Relaxed structures: P6/mmm NbB2(10-11) on Fm-3m Cu(110)

7 cells of NbB2(10-11) on 10 of Cu(110), with [1-543] along [1-12]; the film is strained by −0.5% and −2.2% in the plane and +0.5% along its normal. The learned potential PET-MAD placed the film on the substrate, for up to three pairs of terminations. DFT then relaxed up to 6 Å on each side of the interface, with the rest of the substrate held and the rest of the film rigid, and the same atoms of each slab alone.

The interface (84 B, 100 Cu and 42 Nb atoms), relaxed in r2SCAN+rVV10:
226
Lattice="-5.0479 7.1388 0 -7.5718 -7.1388 0 0 0 38.4" pbc="T T F"
Cu -8.83 -5.356 7.241
Cu -6.306 -5.356 7.241
Cu -11.354 -1.787 7.241
Cu -8.83 -1.787 7.241
Cu -6.306 -1.787 7.241
Cu -3.782 -1.787 7.241
Cu -8.83 1.783 7.241
Cu -6.306 1.783 7.241
Cu -3.782 1.783 7.241
Cu -6.306 5.352 7.241
Cu -10.092 -3.571 8.377
Cu -7.568 -3.571 8.377
Cu -5.044 -3.571 8.377
Cu -12.616 -0.002 8.377
Cu -10.092 -0.002 8.377
Cu -7.568 -0.002 8.377
Cu -5.044 -0.002 8.377
Cu -2.52 -0.002 8.377
Cu -7.568 3.568 8.377
Cu -5.044 3.568 8.377
Cu -8.829 -5.354 9.674
Cu -6.305 -5.354 9.674
Cu -11.353 -1.784 9.674
Cu -8.829 -1.784 9.674
Cu -6.305 -1.784 9.674
Cu -3.781 -1.784 9.674
Cu -8.829 1.785 9.674
Cu -6.305 1.785 9.674
Cu -3.781 1.785 9.674
Cu -6.305 5.354 9.674
Cu -10.094 -3.57 10.909
Cu -7.57 -3.57 10.909
Cu -5.046 -3.569 10.909
Cu -12.618 0 10.909
Cu -10.094 0 10.909
Cu -7.57 0 10.909
Cu -5.046 0 10.909
Cu -2.523 0 10.909
Cu -7.57 3.569 10.909
Cu -5.046 3.569 10.909
Cu -6.31 -5.354 12.147
Cu -8.834 -1.785 12.147
Cu -6.31 -1.785 12.147
Cu -3.786 -1.785 12.147
Cu -8.834 1.785 12.147
Cu -6.31 1.785 12.147
Cu -3.786 1.785 12.147
Cu -1.262 1.785 12.147
Cu -6.31 5.354 12.147
Cu -3.786 5.354 12.147
Cu -7.578 -3.573 13.379
Cu -5.044 -3.564 13.384
Cu -10.081 0.001 13.399
Cu -7.58 0.01 13.412
Cu -5.06 0.009 13.391
Cu -2.535 -0.004 13.412
Cu -0.001 -0.001 13.37
Cu -7.578 3.58 13.425
Cu -5.053 3.568 13.393
Cu -2.525 3.558 13.414
Cu -6.293 -5.36 14.597
Cu -11.347 -1.791 14.605
Cu -6.322 -1.784 14.614
Cu -1.283 1.765 14.63
Cu -8.832 -1.802 14.668
Cu -3.804 -1.764 14.677
Cu -8.82 1.817 14.687
Cu -6.327 1.814 14.671
Cu -3.814 1.775 14.673
Cu -6.319 5.364 14.651
Cu -7.566 -7.124 15.83
Cu -7.586 -3.633 15.846
Cu -5.035 -3.558 15.866
Cu -10.025 0.011 15.897
Cu -7.558 0.037 15.921
Cu -5.078 0.016 15.887
Cu -2.577 0.006 15.949
Cu -5.067 3.59 15.893
Cu -2.579 3.489 15.953
Cu -7.606 3.658 15.988
Cu -6.267 -5.39 17.045
Cu -11.335 -1.72 17.012
Cu -6.374 -1.84 17.055
Cu -1.294 1.715 17.14
Cu -8.898 -1.96 17.164
Cu -6.337 1.944 17.211
Cu -6.301 5.479 17.169
Cu -3.825 -1.711 17.328
Cu -3.858 1.742 17.311
Cu -8.796 1.804 17.305
Cu -7.492 -7.028 18.32
Cu -7.589 -3.703 18.3
Cu -5.151 -3.588 18.259
Cu -7.74 -0.23 18.306
Cu -5.354 0.04 18.258
Cu -4.885 3.874 18.315
Cu -10.132 -0.134 18.365
Cu -7.444 3.746 18.529
Cu -2.468 0.004 18.583
Cu -2.466 3.336 18.562
B -6.488 -3.654 20.043
B -11.264 0.429 20.049
B -2.638 -1.655 20.086
B -6.842 -0.613 20.084
B -2.988 1.433 20.099
B -3.372 4.488 20.062
B -7.305 2.422 20.158
Nb -8.198 -5.412 20.468
Nb -8.54 -2.328 20.463
Nb -8.896 0.725 20.546
Nb -4.959 2.689 20.541
Nb -5.328 5.772 20.497
Nb -4.206 -3.382 20.611
B -10.52 -1.054 20.601
Nb -4.559 -0.34 20.603
B -5.817 -5.131 20.672
B -6.165 -2.07 20.699
B -2.232 -0.038 20.706
B -6.53 0.987 20.67
B -2.597 3.029 20.691
B -6.915 4.04 20.688
B -9.041 -3.969 22.142
B -5.086 -1.942 22.224
B -9.413 -0.917 22.153
B -1.107 0.1 22.154
B -5.443 1.113 22.213
B -9.78 2.138 22.208
B -5.798 4.171 22.179
Nb -6.701 -3.686 22.527
Nb -7.058 -0.621 22.549
Nb -11.385 0.38 22.519
Nb -3.448 4.461 22.53
Nb -2.713 -1.648 22.572
Nb -3.076 1.412 22.562
Nb -7.414 2.435 22.587
B -8.31 -5.434 22.855
B -4.355 -3.4 22.919
B -8.677 -2.372 22.855
B -4.711 -0.341 22.919
B -9.043 0.679 22.889
B -5.067 2.718 22.893
B -5.423 5.778 22.869
B -7.19 -5.306 24.264
B -7.554 -2.247 24.267
B -3.584 -0.204 24.292
B -7.917 0.81 24.284
B -3.942 2.859 24.279
B -8.276 3.874 24.296
B -4.303 5.915 24.268
Nb -9.173 -3.996 24.64
Nb -9.538 -0.94 24.642
Nb -1.238 0.083 24.642
Nb -5.215 -1.959 24.663
Nb -5.571 1.102 24.66
Nb -9.902 2.12 24.654
Nb -5.925 4.164 24.652
B -6.821 -3.704 24.987
B -2.854 -1.665 24.987
B -7.181 -0.645 24.987
B -11.508 0.375 24.987
B -3.215 1.395 24.987
B -7.542 2.415 24.987
B -3.576 4.454 24.987
B -5.729 -3.57 26.385
B -10.055 -2.55 26.385
B -1.762 -1.53 26.385
B -6.089 -0.511 26.385
B -10.416 0.509 26.385
B -2.123 1.529 26.385
B -6.45 2.549 26.385
Nb -7.353 -5.321 26.73
Nb -7.713 -2.261 26.73
Nb -3.747 -0.221 26.73
Nb -8.074 0.799 26.73
Nb -4.108 2.838 26.73
Nb -8.435 3.858 26.73
Nb -4.468 5.898 26.73
B -9.337 -4.013 27.084
B -5.371 -1.973 27.084
B -9.698 -0.954 27.084
B -1.405 0.066 27.084
B -5.732 1.086 27.084
B -10.058 2.106 27.084
B -6.092 4.145 27.084
B -8.229 -3.877 28.481
B -4.263 -1.837 28.481
B -8.589 -0.817 28.481
B -0.296 0.203 28.481
B -4.623 1.222 28.481
B -8.95 2.242 28.481
B -4.984 4.282 28.481
Nb -5.882 -3.588 28.815
Nb -10.209 -2.568 28.815
Nb -1.916 -1.548 28.815
Nb -6.242 -0.528 28.815
Nb -10.569 0.492 28.815
Nb -2.276 1.512 28.815
Nb -6.603 2.531 28.815
B -7.484 -5.336 29.173
B -3.518 -3.297 29.173
B -7.844 -2.277 29.173
B -3.878 -0.237 29.173
B -8.205 0.783 29.173
B -4.239 2.822 29.173
B -4.599 5.882 29.173
B -6.41 -5.204 30.823
Nb -8.378 -3.894 30.819
B -6.77 -2.144 30.823
Nb -4.412 -1.854 30.819
B -11.097 -1.125 30.823
Nb -8.739 -0.834 30.819
B -2.804 -0.105 30.823
Nb -0.446 0.186 30.819
B -7.131 0.915 30.823
Nb -4.773 1.205 30.819
Nb -9.099 2.225 30.819
B -3.165 2.955 30.823
B -7.492 3.974 30.823
Nb -5.133 4.265 30.819
B -5.975 -3.6 31.228
B -10.302 -2.58 31.228
B -2.009 -1.56 31.228
B -6.335 -0.54 31.228
B -10.662 0.48 31.228
B -2.369 1.499 31.228
B -6.696 2.519 31.228

The strained slab of P6/mmm NbB2(10-11) alone (84 B and 42 Nb atoms), relaxed in r2SCAN+rVV10:
126
Lattice="-5.0479 7.1388 0 -7.5718 -7.1388 0 0 0 25.6" pbc="T T F"
B -6.647 -3.67 7.253
B -2.681 -1.63 7.253
B -7.008 -0.61 7.253
B -11.335 0.409 7.253
B -3.042 1.429 7.253
B -7.368 2.449 7.253
B -3.402 4.489 7.253
B -5.869 -5.127 7.573
B -6.229 -2.068 7.574
B -10.556 -1.048 7.573
B -2.263 -0.028 7.573
B -6.59 0.992 7.573
B -2.623 3.031 7.573
B -6.95 4.051 7.573
Nb -8.242 -5.418 7.664
Nb -4.276 -3.379 7.664
Nb -8.603 -2.359 7.664
Nb -4.636 -0.319 7.664
Nb -8.963 0.7 7.664
Nb -4.997 2.74 7.664
Nb -5.358 5.8 7.664
B -9.102 -3.975 9.303
B -5.136 -1.935 9.303
B -9.462 -0.915 9.303
B -1.169 0.105 9.303
B -5.496 1.124 9.303
B -9.823 2.144 9.303
B -5.857 4.184 9.303
Nb -6.744 -3.679 9.673
Nb -2.778 -1.639 9.673
Nb -7.105 -0.619 9.673
Nb -11.432 0.401 9.673
Nb -3.139 1.42 9.673
Nb -7.465 2.44 9.673
Nb -3.499 4.48 9.673
B -8.355 -5.432 9.996
B -4.389 -3.392 9.996
B -8.716 -2.372 9.996
B -4.749 -0.332 9.996
B -9.076 0.687 9.996
B -5.11 2.727 9.996
B -5.47 5.787 9.996
B -7.229 -5.298 11.389
B -7.59 -2.238 11.389
B -3.624 -0.199 11.389
B -7.95 0.821 11.389
B -3.984 2.861 11.389
B -8.311 3.881 11.389
B -4.345 5.92 11.389
Nb -9.207 -3.993 11.761
Nb -5.241 -1.953 11.761
Nb -9.568 -0.933 11.761
Nb -1.275 0.087 11.761
Nb -5.602 1.106 11.761
Nb -9.928 2.126 11.761
Nb -5.962 4.166 11.761
B -6.86 -3.698 12.101
B -2.894 -1.658 12.101
B -7.22 -0.638 12.101
B -11.547 0.381 12.101
B -3.254 1.401 12.101
B -7.581 2.421 12.101
B -3.615 4.461 12.101
B -5.768 -3.564 13.499
B -10.095 -2.544 13.499
B -1.802 -1.524 13.499
B -6.128 -0.504 13.499
B -10.455 0.515 13.499
B -2.162 1.535 13.499
B -6.489 2.555 13.499
Nb -7.392 -5.314 13.844
Nb -7.753 -2.255 13.844
Nb -3.787 -0.215 13.844
Nb -8.113 0.805 13.844
Nb -4.147 2.844 13.844
Nb -8.474 3.864 13.844
Nb -4.508 5.904 13.844
B -9.377 -4.007 14.198
B -5.41 -1.967 14.198
B -9.737 -0.947 14.198
B -1.444 0.072 14.198
B -5.771 1.092 14.198
B -10.098 2.112 14.198
B -6.132 4.152 14.198
B -8.268 -3.87 15.595
B -4.302 -1.831 15.595
B -8.629 -0.811 15.595
B -0.336 0.209 15.595
B -4.662 1.229 15.595
B -8.989 2.248 15.595
B -5.023 4.288 15.595
Nb -5.921 -3.581 15.929
Nb -10.248 -2.562 15.929
Nb -1.955 -1.542 15.929
Nb -6.282 -0.522 15.929
Nb -10.608 0.498 15.929
Nb -2.316 1.518 15.929
Nb -6.642 2.538 15.929
B -7.523 -5.33 16.287
B -3.557 -3.29 16.287
B -7.884 -2.27 16.287
B -3.918 -0.231 16.287
B -8.244 0.789 16.287
B -4.278 2.829 16.287
B -4.639 5.888 16.287
B -6.449 -5.198 17.936
Nb -8.417 -3.887 17.933
B -6.81 -2.138 17.936
Nb -4.451 -1.848 17.933
B -11.136 -1.118 17.936
Nb -8.778 -0.828 17.933
B -2.844 -0.099 17.936
Nb -0.485 0.192 17.933
B -7.17 0.921 17.936
Nb -4.812 1.212 17.933
Nb -9.139 2.232 17.933
B -3.204 2.961 17.936
B -7.531 3.981 17.936
Nb -5.172 4.271 17.933
B -6.014 -3.594 18.342
B -10.341 -2.574 18.342
B -2.048 -1.554 18.342
B -6.375 -0.534 18.342
B -10.701 0.486 18.342
B -2.409 1.506 18.342
B -6.735 2.525 18.342
